Relaxed crystal structures

Nb4Mn4GaSb3 (P-43m), relaxed in PBE:
{"group": "P-43m", "cell": {"a": 6.039}, "sites": [["Nb", "1a", 0, 0, 0], ["Nb", "3c", 0, 0.5, 0.5], ["Mn", "4e", 0.2515, 0.2515, 0.2515], ["Ga", "1b", 0.5, 0.5, 0.5], ["Sb", "3d", 0.5, 0, 0]]}

TiV3Mn4As4 (P-43m), relaxed in PBE:
{"group": "P-43m", "cell": {"a": 5.653}, "sites": [["Ti", "1a", 0, 0, 0], ["V", "3c", 0, 0.5, 0.5], ["Mn", "4e", 0.256, 0.256, 0.256], ["As", "1b", 0.5, 0.5, 0.5], ["As", "3d", 0.5, 0, 0]]}
